Relaxed structures: Fe(110) on CaF2(111) (fluorite structure)

The metal film is strained to fit the substrate, and the learned potential PET-MAD placed it. DFT then relaxed the substrate's upper half and the film's two nearest planes, with the rest of the film rigid.

The substrate's slab alone (12 Ca and 24 F atoms), relaxed in r2SCAN+rVV10:
36
Lattice="5.7447 3.3167 0 -3.8298 6.6334 0 0 0 26.815" pbc="T T F"
F 0.005 2.212 5.5
F -1.91 5.528 5.5
F 1.919 5.528 5.5
F 0.005 8.845 5.5
Ca 0.001 4.42 6.313
Ca 3.831 4.42 6.313
Ca -1.914 7.737 6.313
Ca 1.916 7.737 6.313
F -1.912 3.316 7.116
F 1.917 3.316 7.116
F -3.827 6.633 7.116
F 0.002 6.633 7.116
F 1.916 1.105 8.659
F 0.001 4.422 8.659
F 3.83 4.422 8.659
F 1.915 7.739 8.659
Ca 0 0 9.454
Ca -1.915 3.317 9.454
Ca 1.915 3.317 9.454
Ca 0 6.633 9.454
F 0 2.211 10.252
F 3.83 2.211 10.252
F -1.915 5.528 10.252
F 1.915 5.528 10.252
F 1.913 3.314 11.797
F -0.002 6.631 11.797
F 3.828 6.631 11.797
F 1.913 9.947 11.797
Ca -0.004 2.21 12.597
Ca 3.825 2.21 12.597
Ca -1.919 5.526 12.597
Ca 1.91 5.526 12.597
F 1.911 1.103 13.413
F -0.004 4.42 13.413
F 3.826 4.42 13.413
F 1.911 7.736 13.413

The strained film alone (36 Fe atoms), relaxed in r2SCAN+rVV10:
36
Lattice="5.7447 3.3167 0 -3.8298 6.6334 0 0 0 26.815" pbc="T T F"
Fe 2.62 2.356 15.657
Fe -0.146 2.724 15.657
Fe 4.109 4.198 15.657
Fe 1.343 4.567 15.657
Fe -1.423 4.935 15.657
Fe 2.833 6.409 15.657
Fe 0.067 6.778 15.657
Fe -2.699 7.146 15.657
Fe 1.556 8.621 15.657
Fe -0.256 0.705 17.68
Fe 1.233 2.548 17.68
Fe -1.533 2.916 17.68
Fe 2.723 4.39 17.68
Fe -0.043 4.759 17.68
Fe -2.809 5.127 17.68
Fe 1.446 6.602 17.68
Fe -1.32 6.97 17.68
Fe 0.17 8.813 17.68
Fe 2.617 2.351 19.722
Fe -0.149 2.719 19.722
Fe 4.107 4.193 19.722
Fe 1.341 4.562 19.722
Fe -1.425 4.93 19.722
Fe 2.83 6.404 19.722
Fe 0.064 6.773 19.722
Fe -2.702 7.141 19.722
Fe 1.554 8.615 19.722
Fe -0.255 0.692 21.74
Fe 1.234 2.535 21.74
Fe -1.532 2.903 21.74
Fe 2.724 4.377 21.74
Fe -0.042 4.746 21.74
Fe -2.808 5.114 21.74
Fe 1.447 6.588 21.74
Fe -1.319 6.957 21.74
Fe 0.171 8.8 21.74
